Relaxed point defects in CdP8N14 (Cmce)

Each is one defect in a periodic cell, named by the atoms that it adds and removes. Nearby atoms may have rearranged, and its site needn't be the most stable one. Unless it was free, the lattice is the bulk crystal's, which may come from another functional.

One interstitial H atom (Cd8HN112P64, charge +1), loosely relaxed in r2SCAN+rVV10:
185
Lattice="8.3388 -5.1272 0 8.3388 5.1272 0 0 0 23.4423" pbc="T T T"
N 5.774 -3.5 1.441
N 10.902 -3.5 1.442
N 1.604 -0.94 1.436
N 6.729 -0.937 1.44
N 9.948 -0.937 1.44
N 15.074 -0.94 1.436
N 5.775 1.625 1.434
N 10.902 1.624 1.435
N 8.338 -3.051 1.63
N 4.162 -0.492 1.633
N 12.515 -0.492 1.633
N 8.339 2.06 1.66
P 5.603 0.108 1.948
P 11.075 0.107 1.948
P 6.895 -2.458 1.954
P 9.782 -2.458 1.954
P 2.719 0.106 1.966
P 13.959 0.107 1.966
P 6.892 2.671 1.964
P 9.786 2.671 1.964
N 2.435 0.221 3.646
N 5.887 0.234 3.646
N 10.791 0.233 3.646
N 14.243 0.221 3.646
N 6.606 2.782 3.646
N 10.071 2.781 3.646
N 6.634 -2.338 3.655
N 10.042 -2.339 3.656
H 8.338 0.642 4.05
N 8.339 -0.354 4.232
N 8.339 4.703 4.338
N 4.154 2.153 4.353
N 12.524 2.153 4.352
P 1.473 -0.906 4.488
P 6.781 -0.91 4.473
P 9.896 -0.91 4.473
P 2.685 1.644 4.495
P 13.992 1.644 4.494
P 5.63 1.682 4.5
P 11.047 1.681 4.5
P 6.866 4.221 4.488
N 6.312 1.335 5.846
N 10.366 1.334 5.847
N 6.278 -3.789 5.866
N 10.4 -3.79 5.866
N 2.109 -1.23 5.857
N 6.303 -1.223 5.885
N 10.372 -1.223 5.886
N 14.569 -1.229 5.857
P 2.709 -0.919 7.248
P 13.968 -0.919 7.248
P 6.871 -3.49 7.263
P 9.806 -3.49 7.264
P 5.652 -0.915 7.271
P 11.024 -0.915 7.271
P 6.872 1.656 7.261
P 9.806 1.655 7.261
N 8.339 -2.998 7.432
N 4.183 -0.422 7.381
N 12.494 -0.422 7.38
N 8.339 2.154 7.439
N 5.898 -2.36 8.081
N 10.78 -2.361 8.08
N 1.736 0.197 8.08
N 6.62 0.209 8.083
N 10.057 0.209 8.083
N 14.941 0.198 8.08
N 5.876 2.763 8.072
N 10.801 2.763 8.072
P 5.616 -2.48 9.767
P 11.061 -2.48 9.767
P 1.445 0.08 9.763
P 6.896 0.087 9.769
P 9.781 0.086 9.769
P 15.232 0.081 9.762
P 5.606 2.649 9.763
P 11.071 2.648 9.764
N 8.338 -0.512 10.102
N 4.165 2.047 10.099
N 12.512 2.047 10.1
N 8.339 4.609 10.091
N 6.733 -3.527 10.288
N 9.944 -3.528 10.288
N 2.565 -0.962 10.288
N 5.778 -0.961 10.289
N 10.9 -0.961 10.29
N 14.112 -0.962 10.287
N 6.727 1.606 10.287
N 9.951 1.605 10.287
Cd 8.339 -2.601 11.759
Cd 4.169 -0.032 11.757
Cd 12.508 -0.032 11.757
Cd 8.339 2.537 11.751
N 6.726 -1.608 13.149
N 9.952 -1.609 13.148
N 2.557 0.955 13.149
N 5.782 0.955 13.148
N 10.895 0.955 13.149
N 14.121 0.955 13.149
N 6.726 3.519 13.149
N 9.951 3.519 13.148
N 8.339 -4.624 13.335
N 4.169 -2.06 13.335
N 12.509 -2.06 13.335
N 8.339 0.505 13.335
P 5.614 -2.657 13.688
P 11.064 -2.657 13.688
P 1.444 -0.093 13.688
P 6.896 -0.093 13.688
P 9.783 -0.094 13.688
P 15.233 -0.093 13.688
P 5.614 2.47 13.688
P 11.064 2.47 13.688
N 5.894 -2.773 15.362
N 10.783 -2.773 15.362
N 1.725 -0.21 15.362
N 6.614 -0.21 15.362
N 10.064 -0.21 15.362
N 14.952 -0.21 15.362
N 5.895 2.354 15.362
N 10.783 2.354 15.361
N 8.339 -2.145 16.03
N 4.169 0.419 16.03
N 12.508 0.419 16.03
N 8.339 2.982 16.029
P 6.869 -1.652 16.195
P 9.809 -1.652 16.195
P 2.7 0.912 16.195
P 5.639 0.912 16.195
P 11.038 0.912 16.195
P 13.978 0.912 16.195
P 6.869 3.476 16.195
P 9.809 3.475 16.195
N 6.256 -1.338 17.58
N 10.421 -1.339 17.58
N 2.087 1.225 17.58
N 6.252 1.225 17.579
N 10.425 1.225 17.58
N 14.59 1.225 17.581
N 6.256 3.789 17.58
N 10.421 3.789 17.58
P 6.869 -4.214 18.961
P 9.809 -4.215 18.961
P 2.699 -1.651 18.96
P 5.639 -1.65 18.961
P 11.038 -1.651 18.96
P 13.978 -1.651 18.96
P 6.869 0.913 18.96
P 9.809 0.913 18.961
N 8.339 -4.705 19.133
N 4.169 -2.141 19.133
N 12.508 -2.142 19.133
N 8.339 0.422 19.134
N 6.612 -2.773 19.799
N 10.065 -2.773 19.799
N 2.443 -0.21 19.799
N 5.896 -0.209 19.799
N 10.782 -0.209 19.799
N 14.235 -0.21 19.799
N 6.612 2.354 19.799
N 10.065 2.355 19.799
P 6.893 -2.656 21.468
P 9.785 -2.656 21.468
P 2.724 -0.091 21.468
P 5.614 -0.093 21.468
P 11.064 -0.092 21.468
P 13.954 -0.091 21.468
P 6.894 2.473 21.468
P 9.784 2.472 21.468
N 8.339 -2.06 21.825
N 4.17 0.504 21.825
N 12.508 0.504 21.825
N 8.339 3.067 21.828
N 5.785 -1.605 22.015
N 10.892 -1.605 22.015
N 1.615 0.959 22.016
N 6.722 0.959 22.013
N 9.954 0.958 22.014
N 15.063 0.959 22.016
N 5.784 3.523 22.014
N 10.892 3.523 22.013
Cd 8.339 -0.05 23.37
Cd 4.169 2.522 23.382
Cd 12.508 2.522 23.382
Cd 8.339 5.08 23.381

One interstitial H atom (Cd8HN112P64, charge -1), loosely relaxed in r2SCAN+rVV10:
185
Lattice="8.3388 -5.1272 0 8.3388 5.1272 0 0 0 23.4423" pbc="T T T"
Cd 8.32 -5.06 0.043
Cd 4.189 2.576 0.003
Cd 4.204 -2.436 0.082
Cd 8.286 0.074 0.083
N 5.805 1.611 1.339
N 10.897 -3.489 1.389
N 6.691 -0.953 1.439
N 1.589 -0.92 1.41
N 9.961 -0.913 1.397
N 15.065 -0.949 1.434
N 10.899 1.652 1.39
N 5.799 -3.512 1.46
N 4.143 -0.478 1.518
N 8.352 -3.022 1.617
N 12.512 -0.475 1.572
N 8.344 2.08 1.605
P 9.802 -2.431 1.939
P 2.723 0.121 1.928
P 11.078 0.136 1.917
P 9.779 2.69 1.941
P 6.899 -2.441 2.003
P 5.58 0.12 2.013
P 13.955 0.095 1.97
P 6.877 2.645 1.954
N 10.149 -2.298 3.594
N 5.701 0.24 3.582
N 2.434 0.256 3.61
N 10.826 0.269 3.597
N 6.579 2.744 3.622
N 10.088 2.813 3.61
N 6.653 -2.449 3.672
N 14.172 0.153 3.664
N 8.38 -0.392 4.221
N 12.519 2.162 4.329
N 8.32 4.685 4.267
P 1.471 -0.874 4.443
P 9.887 -0.852 4.415
P 11.038 -3.447 4.491
P 5.623 1.543 4.454
P 13.965 1.61 4.476
P 11.04 1.698 4.456
N 4.163 2.167 4.541
P 6.855 4.161 4.457
P 7.4 -1.484 4.836
H 8.235 -2.45 5.378
N 10.233 -3.765 5.796
N 2.108 -1.199 5.823
N 10.446 -1.198 5.821
N 6.325 1.35 5.836
N 10.391 1.361 5.824
N 6.239 -3.773 5.883
N 6.282 -1.177 5.871
N 14.658 -1.207 5.883
P 9.765 -3.501 7.239
P 13.987 -0.953 7.238
P 2.717 -0.925 7.214
P 5.662 -0.928 7.241
P 11.045 -0.937 7.213
P 6.881 1.624 7.22
P 9.809 1.639 7.227
P 6.828 -3.506 7.286
N 12.514 -0.457 7.399
N 4.183 -0.429 7.391
N 8.302 -3.025 7.529
N 8.349 2.125 7.462
N 10.779 -2.382 8.042
N 5.865 -2.371 8.107
N 1.724 0.183 8.056
N 6.61 0.197 8.097
N 10.071 0.189 8.051
N 14.916 0.185 8.105
N 5.905 2.747 8.082
N 10.808 2.755 8.051
P 11.062 -2.492 9.721
P 1.439 0.075 9.729
P 9.781 0.076 9.723
P 5.614 2.636 9.745
P 11.063 2.641 9.731
P 5.607 -2.483 9.772
P 6.892 0.081 9.754
P 15.218 0.076 9.764
N 8.34 -0.515 10.096
N 4.165 2.042 10.083
N 12.499 2.052 10.122
N 8.333 4.615 10.094
N 6.712 -3.539 10.314
N 9.952 -3.538 10.269
N 2.548 -0.973 10.271
N 5.785 -0.969 10.31
N 10.892 -0.977 10.26
N 14.116 -0.981 10.306
N 6.72 1.592 10.306
N 9.95 1.591 10.263
Cd 8.343 -2.556 11.683
Cd 4.16 0.01 11.684
Cd 12.497 -0.001 11.689
Cd 8.341 2.568 11.683
N 6.726 -1.622 13.139
N 9.949 -1.618 13.135
N 2.554 0.944 13.135
N 5.776 0.942 13.139
N 10.893 0.944 13.135
N 14.114 0.941 13.14
N 6.727 3.506 13.138
N 9.948 3.507 13.136
N 8.335 -4.64 13.327
N 4.167 -2.075 13.331
N 12.506 -2.076 13.324
N 8.335 0.488 13.328
P 5.612 -2.67 13.672
P 11.062 -2.668 13.67
P 1.441 -0.105 13.671
P 6.89 -0.106 13.671
P 9.78 -0.103 13.672
P 15.229 -0.106 13.672
P 5.612 2.459 13.67
P 11.062 2.459 13.672
N 5.896 -2.785 15.346
N 10.78 -2.787 15.345
N 1.723 -0.223 15.346
N 6.611 -0.222 15.346
N 10.064 -0.222 15.347
N 14.95 -0.222 15.347
N 5.891 2.341 15.345
N 10.777 2.342 15.347
N 8.339 -2.151 16.017
N 4.167 0.41 16.015
N 12.507 0.414 16.012
N 8.334 2.975 16.017
P 6.866 -1.662 16.181
P 9.811 -1.663 16.184
P 2.695 0.9 16.182
P 5.639 0.9 16.181
P 11.035 0.901 16.183
P 13.979 0.902 16.181
P 6.861 3.464 16.182
P 9.806 3.464 16.184
N 6.253 -1.341 17.561
N 10.426 -1.347 17.564
N 2.084 1.217 17.563
N 6.254 1.223 17.56
N 10.428 1.216 17.567
N 14.593 1.223 17.561
N 6.244 3.787 17.56
N 10.415 3.78 17.567
P 6.864 -4.215 18.949
P 5.64 -1.652 18.948
P 6.866 0.913 18.947
P 9.81 -4.219 18.951
P 11.034 -1.655 18.955
P 13.979 -1.65 18.951
P 9.812 0.907 18.953
P 11.032 3.47 18.953
N 8.336 -4.704 19.102
N 4.168 -2.14 19.099
N 12.507 -2.141 19.11
N 8.338 0.422 19.098
N 6.61 -2.776 19.779
N 10.066 -2.781 19.782
N 2.437 -0.217 19.781
N 5.894 -0.211 19.774
N 10.774 -0.218 19.786
N 14.233 -0.209 19.779
N 10.069 2.344 19.785
N 6.616 2.355 19.775
P 6.893 -2.654 21.461
P 9.781 -2.661 21.466
P 2.723 -0.099 21.463
P 5.614 -0.09 21.455
P 11.059 -0.097 21.471
P 13.946 -0.092 21.462
P 6.901 2.472 21.458
P 9.788 2.465 21.47
N 8.337 -2.067 21.793
N 4.168 0.503 21.782
N 12.503 0.496 21.792
N 8.344 3.064 21.795
N 5.778 -1.605 21.984
N 10.898 -1.617 21.994
N 1.607 0.948 21.992
N 9.941 0.948 21.999
N 6.734 0.953 21.975
N 15.061 0.957 21.992
N 5.786 3.519 21.986
N 10.904 3.514 21.994

One interstitial H atom (Cd8HN112P64, atomic moments summing to 0.5 μB), loosely relaxed in r2SCAN+rVV10:
185
Lattice="8.3388 -5.1272 0 8.3388 5.1272 0 0 0 23.4423" pbc="T T T"
N 5.776 -3.51 1.448
N 10.901 -3.51 1.449
N 1.614 -0.954 1.445
N 15.064 -0.954 1.445
N 5.777 1.614 1.443
N 10.9 1.614 1.443
N 6.715 -0.952 1.454
N 9.962 -0.952 1.454
N 8.339 -3.05 1.65
N 4.161 -0.504 1.629
N 12.516 -0.505 1.629
N 8.339 2.065 1.687
P 5.6 0.092 1.947
P 11.077 0.091 1.947
P 6.894 -2.462 1.964
P 9.783 -2.462 1.964
P 2.72 0.092 1.962
P 13.958 0.092 1.962
P 6.89 2.667 1.973
P 9.788 2.668 1.973
N 6.638 -2.349 3.67
N 10.039 -2.35 3.67
N 2.436 0.215 3.652
N 5.883 0.227 3.655
N 10.794 0.227 3.655
N 14.242 0.215 3.652
N 6.606 2.773 3.66
N 10.071 2.773 3.66
H 8.339 0.627 3.985
N 8.339 -0.358 4.235
N 4.154 2.147 4.37
N 12.524 2.146 4.37
N 8.339 4.696 4.351
P 6.784 -0.918 4.475
P 9.893 -0.919 4.476
P 2.684 1.636 4.499
P 13.994 1.636 4.499
P 5.631 1.672 4.505
P 11.047 1.672 4.505
P 6.864 4.215 4.491
P 9.813 4.214 4.491
N 6.279 -3.794 5.876
N 10.399 -3.794 5.876
N 2.108 -1.233 5.866
N 6.314 -1.225 5.895
N 10.362 -1.225 5.896
N 14.569 -1.233 5.866
N 6.311 1.331 5.857
N 10.366 1.33 5.857
P 6.871 -3.493 7.27
P 9.806 -3.493 7.27
P 2.71 -0.922 7.254
P 5.656 -0.919 7.275
P 11.021 -0.919 7.275
P 13.967 -0.922 7.254
P 6.872 1.653 7.268
P 9.805 1.653 7.268
N 4.185 -0.426 7.392
N 12.492 -0.426 7.392
N 8.339 -3.003 7.45
N 8.339 2.152 7.454
N 5.896 -2.363 8.091
N 10.781 -2.364 8.091
N 1.737 0.194 8.09
N 6.621 0.206 8.093
N 10.056 0.206 8.094
N 14.94 0.194 8.09
N 5.875 2.761 8.082
N 10.802 2.76 8.083
P 5.616 -2.482 9.774
P 11.061 -2.482 9.774
P 1.445 0.078 9.771
P 6.896 0.084 9.776
P 9.781 0.084 9.777
P 15.232 0.078 9.77
P 5.607 2.646 9.771
P 11.071 2.646 9.771
N 8.338 -0.511 10.116
N 4.165 2.048 10.113
N 12.512 2.047 10.113
N 8.339 4.61 10.104
N 6.731 -3.531 10.298
N 9.947 -3.531 10.298
N 2.563 -0.966 10.299
N 5.779 -0.964 10.299
N 10.899 -0.964 10.3
N 14.114 -0.966 10.299
N 6.726 1.602 10.298
N 9.952 1.602 10.298
Cd 8.339 2.542 11.747
Cd 8.339 -2.595 11.753
Cd 4.169 -0.027 11.753
Cd 12.508 -0.027 11.753
N 6.725 -1.606 13.147
N 9.952 -1.607 13.147
N 2.557 0.957 13.147
N 5.782 0.957 13.147
N 10.895 0.957 13.147
N 14.121 0.957 13.147
N 6.726 3.521 13.147
N 9.952 3.521 13.147
N 8.339 -4.624 13.333
N 4.169 -2.06 13.333
N 12.508 -2.06 13.333
N 8.339 0.504 13.333
P 5.614 -2.655 13.685
P 11.064 -2.655 13.685
P 1.445 -0.091 13.685
P 6.895 -0.091 13.684
P 9.783 -0.092 13.684
P 15.233 -0.091 13.685
P 5.614 2.472 13.684
P 11.063 2.472 13.684
N 5.894 -2.772 15.357
N 10.783 -2.772 15.357
N 1.724 -0.208 15.356
N 6.615 -0.209 15.356
N 10.063 -0.208 15.356
N 14.953 -0.208 15.356
N 5.895 2.355 15.356
N 10.783 2.355 15.356
N 8.339 -2.142 16.022
N 4.17 0.422 16.021
N 12.508 0.422 16.021
N 8.339 2.986 16.022
P 6.868 -1.65 16.191
P 9.81 -1.65 16.191
P 2.699 0.913 16.191
P 5.641 0.913 16.191
P 11.037 0.913 16.191
P 13.979 0.913 16.192
P 6.868 3.477 16.191
P 9.81 3.477 16.191
N 6.252 -1.333 17.57
N 10.425 -1.333 17.57
N 2.086 1.23 17.572
N 6.255 1.23 17.57
N 10.423 1.23 17.571
N 14.592 1.23 17.572
N 6.252 3.795 17.57
N 10.426 3.795 17.569
P 6.867 -4.208 18.956
P 9.811 -4.208 18.956
P 2.698 -1.643 18.955
P 5.64 -1.643 18.955
P 11.038 -1.643 18.955
P 13.98 -1.643 18.955
P 6.867 0.919 18.955
P 9.81 0.919 18.956
N 8.339 -4.7 19.115
N 4.169 -2.135 19.116
N 12.509 -2.135 19.116
N 8.339 0.427 19.116
N 6.614 -2.765 19.782
N 10.063 -2.765 19.782
N 2.444 -0.203 19.789
N 5.892 -0.202 19.787
N 10.785 -0.203 19.787
N 14.233 -0.204 19.789
N 6.617 2.364 19.781
N 10.061 2.364 19.781
P 6.893 -2.651 21.457
P 9.784 -2.651 21.456
P 2.725 -0.079 21.467
P 5.61 -0.079 21.465
P 11.067 -0.078 21.465
P 13.953 -0.079 21.468
P 6.893 2.477 21.456
P 9.785 2.477 21.456
N 8.339 -2.065 21.792
N 4.168 0.515 21.818
N 12.51 0.514 21.818
N 8.339 3.063 21.797
N 5.784 -1.596 22
N 10.894 -1.596 21.999
N 1.626 0.972 21.998
N 6.707 0.974 21.992
N 9.97 0.974 21.993
N 15.052 0.972 21.998
N 5.784 3.531 22
N 10.893 3.531 21.999
Cd 8.339 -0.034 23.377
Cd 4.169 2.53 23.39
Cd 12.508 2.53 23.39
Cd 8.339 5.093 23.389
